Relaxed structures: Pnma LaYO3(110) on 4H SiC(10-10)

1 cell of LaYO3(110) on 2 of SiC(10-10), with [001] along [1-210]; the film is strained by +4.8% and −3.6% in the plane and −0.4% along its normal. The learned potential PET-MAD placed the film on the substrate, for up to three pairs of terminations. DFT then relaxed up to 6 Å on each side of the interface, with the rest of the substrate held and the rest of the film rigid, and the same atoms of each slab alone.

The interface (56 C, 16 La, 48 O, 56 Si and 16 Y atoms), relaxed in r2SCAN+rVV10:
192
Lattice="6.1479 0 0 0 10.0628 0 0 0 51.84" pbc="T T F"
C 1.536 0.694 6.788
C 4.61 0.694 6.788
Si 1.536 2.399 6.85
Si 4.61 2.399 6.85
C 3.072 3.258 7.407
C 6.146 3.258 7.407
Si 3.072 9.985 7.397
Si 6.146 9.985 7.397
C 3.071 8.194 7.634
C 6.146 8.194 7.634
Si 3.072 5.066 7.703
Si 6.146 5.066 7.703
C 1.536 5.689 8.441
C 4.61 5.689 8.441
Si 1.535 7.62 8.369
Si 4.609 7.62 8.369
C 3.073 0.627 9.315
C 6.147 0.627 9.315
Si 0 2.467 9.35
Si 3.074 2.467 9.35
Si 1.536 0.002 10.186
Si 4.61 0.002 10.186
C 1.536 3.169 10.173
C 4.61 3.169 10.173
Si 1.537 5.047 10.246
Si 4.611 5.047 10.246
C 1.536 8.179 10.222
C 4.61 8.179 10.222
C 3.073 5.664 11.09
C 6.147 5.664 11.09
Si 0 7.579 11.084
Si 3.074 7.579 11.084
C 1.537 0.625 11.98
C 4.611 0.625 11.98
Si 1.537 2.516 11.98
Si 4.611 2.516 11.98
Si 0 0.001 12.867
Si 3.074 0.001 12.867
C 0 3.147 12.867
C 3.074 3.147 12.867
Si 0 5.033 12.867
Si 3.074 5.033 12.867
C 0 8.178 12.867
C 3.074 8.178 12.867
C 1.537 5.656 13.754
C 4.611 5.656 13.754
Si 1.537 7.548 13.754
Si 4.611 7.548 13.754
C 0 0.625 14.642
C 3.074 0.625 14.642
Si 0 2.516 14.642
Si 3.074 2.516 14.642
Si 1.537 0.001 15.529
Si 4.611 0.001 15.529
C 1.537 3.147 15.529
C 4.611 3.147 15.529
Si 1.537 5.033 15.529
Si 4.611 5.033 15.529
C 1.537 8.178 15.529
C 4.611 8.178 15.529
C 0 5.656 16.416
C 3.074 5.656 16.416
Si 0 7.548 16.416
Si 3.074 7.548 16.416
C 1.537 0.625 17.304
C 4.611 0.625 17.304
Si 1.537 2.516 17.304
Si 4.611 2.516 17.304
Si 0 0.001 18.191
Si 3.074 0.001 18.191
C 0 3.147 18.191
C 3.074 3.147 18.191
Si 0 5.033 18.191
Si 3.074 5.033 18.191
C 0 8.178 18.191
C 3.074 8.178 18.191
C 1.537 5.656 19.079
C 4.611 5.656 19.079
Si 1.537 7.548 19.079
Si 4.611 7.548 19.079
C 0.001 0.636 19.979
C 3.07 0.629 19.984
Si 3.078 2.536 19.985
Si 6.145 2.54 19.987
Si 4.619 0.013 20.843
C 4.606 8.193 20.848
Si 1.525 0.009 20.856
C 1.54 3.146 20.864
C 4.61 3.137 20.875
Si 1.536 5.032 20.86
Si 4.616 5.02 20.859
C 1.53 8.188 20.858
C 3.079 5.648 21.725
C 0 5.652 21.728
Si 3.077 7.506 21.694
Si 6.131 7.516 21.715
C 1.505 0.659 22.713
C 4.63 0.653 22.66
Si 1.534 2.612 22.691
Si 4.615 2.576 22.725
Si 3.084 9.978 23.193
C 3.094 8.21 23.53
C 6.106 8.197 23.492
C 3.08 3.149 23.596
C 0.002 3.159 23.57
Si 3.108 5.018 23.569
Si 6.134 5.021 23.573
Si 6.101 10.041 23.612
Si 1.508 7.447 24.069
C 1.556 5.738 24.266
C 4.611 5.667 24.386
Si 4.638 7.48 24.43
O 6.094 0.347 25.199
La 1.598 1.915 25.716
O 4.518 8.14 25.909
Y 4.731 3.667 25.973
O 0.58 3.616 26.686
Y 2.902 7.025 27.045
O 3.414 2.14 27.078
O 3.976 5.034 27.465
La 5.694 9.414 27.682
O 1.819 8.941 27.774
O 1.361 6.152 28.362
O 0.663 1.466 28.497
La 2.129 3.887 28.468
O 4.243 7.563 28.628
Y 2.537 0.544 29.144
Y 5.415 5.774 29.131
O 4.649 10.004 29.77
O 3.187 2.415 30.161
O 0.519 4.118 30.345
La 2.38 7.364 30.337
La 5.515 2.035 30.544
O 3.623 5.34 30.477
O 0.086 7.015 30.817
O 1.455 9.787 30.948
Y 2.451 3.879 31.669
Y 5.524 8.911 31.67
O 3.654 7.775 32.291
O 4.71 0.724 32.603
La 5.475 5.696 32.693
O 1.279 2.377 32.902
O 4.351 3.676 32.892
La 2.398 0.36 33.109
O 1.635 5.331 33.194
O 0.578 8.332 33.505
Y 5.524 2.176 34.128
Y 2.449 7.204 34.13
O 4.322 6.075 34.751
O 3.264 9.081 35.062
La 2.499 3.989 35.154
O 0.551 0.671 35.358
O 3.623 1.97 35.352
La 5.572 8.717 35.564
O 0.191 3.627 35.654
O 1.247 6.629 35.967
Y 2.451 0.47 36.59
Y 5.524 5.502 36.591
O 3.654 4.366 37.212
O 4.71 7.378 37.524
La 5.475 2.287 37.614
O 4.351 0.267 37.813
O 1.279 9.032 37.824
La 2.398 7.014 38.03
O 1.635 1.922 38.115
O 0.578 4.923 38.426
Y 5.524 8.83 39.049
Y 2.449 3.795 39.051
O 4.322 2.666 39.672
La 2.463 0.542 40.034
O 3.269 5.66 39.975
O 3.567 8.569 40.201
O 0.604 7.355 40.271
O 0.161 0.226 40.542
La 5.583 5.377 40.464
O 1.28 3.073 40.879
Y 5.504 2.094 41.436
Y 2.522 7.069 41.59
O 3.638 0.929 42.082
O 4.672 3.912 42.549
O 1.163 5.488 42.542
La 5.648 8.947 42.517
O 4.546 6.86 42.583
O 1.672 8.539 43.036
La 2.239 3.397 43.072
O 0.69 1.354 43.302
Y 5.631 5.355 43.802
Y 2.714 0.196 43.87
O 4.73 9.705 44.525
O 3.306 2.146 44.807
O 0.45 3.789 44.882
La 5.498 1.813 45.134

The strained slab of Pnma LaYO3(110) alone (16 La, 48 O and 16 Y atoms), relaxed in r2SCAN+rVV10:
80
Lattice="6.1479 0 0 0 10.0628 0 0 0 33.6" pbc="T T F"
La 2.55 0.654 7.109
O 3.729 8.757 7.245
O 0.34 0.414 7.304
O 1.809 2.896 7.64
Y 5.943 2.352 8.273
Y 2.749 7.219 8.336
O 3.947 1.175 8.884
O 4.902 4.062 9.118
La 5.486 9.211 9.089
O 1.789 8.755 9.478
O 1.635 5.759 9.569
O 4.394 7.108 9.625
La 2.72 3.647 9.66
O 0.741 1.583 10.047
Y 5.76 5.535 10.552
Y 2.597 0.432 10.719
O 4.513 9.514 11.282
O 3.389 2.291 11.624
La 2.684 7.22 11.688
O 0.697 4.014 11.902
O 3.859 5.23 11.879
La 5.698 1.996 12.105
O 0.362 6.942 12.161
O 1.439 9.869 12.478
Y 2.617 3.766 13.099
Y 5.69 8.797 13.1
O 3.82 7.662 13.721
O 4.876 0.611 14.033
La 5.641 5.582 14.123
O 1.445 2.264 14.333
O 4.518 3.563 14.322
La 2.564 0.247 14.54
O 1.802 5.218 14.624
O 0.744 8.219 14.935
Y 5.69 2.062 15.558
Y 2.615 7.091 15.56
O 4.488 5.961 16.182
O 3.43 8.968 16.492
La 2.665 3.875 16.584
O 0.717 0.558 16.788
O 3.789 1.857 16.782
La 5.738 8.604 16.995
O 0.357 3.514 17.084
O 1.413 6.516 17.397
Y 2.617 0.357 18.02
Y 5.69 5.389 18.021
O 3.82 4.253 18.642
La 5.641 2.174 19.044
O 4.876 7.265 18.954
O 4.518 0.154 19.243
O 1.445 8.918 19.254
O 1.802 1.809 19.545
La 2.564 6.901 19.461
O 0.744 4.81 19.856
Y 2.615 3.682 20.481
Y 5.69 8.716 20.48
O 4.488 2.553 21.103
O 3.435 5.547 21.405
La 2.63 0.429 21.464
O 3.733 8.456 21.631
O 0.77 7.242 21.701
La 5.749 5.264 21.894
O 0.327 0.113 21.973
O 1.446 2.96 22.31
Y 5.67 1.98 22.867
Y 2.688 6.956 23.021
O 3.804 0.816 23.513
La 5.814 8.834 23.947
O 4.838 3.799 23.979
O 1.329 5.375 23.973
O 4.712 6.747 24.013
La 2.405 3.284 24.502
O 1.839 8.426 24.466
O 0.856 1.241 24.732
Y 5.797 5.242 25.232
Y 2.88 0.083 25.3
O 4.896 9.591 25.956
O 3.472 2.033 26.237
O 0.617 3.676 26.313
La 5.665 1.7 26.564
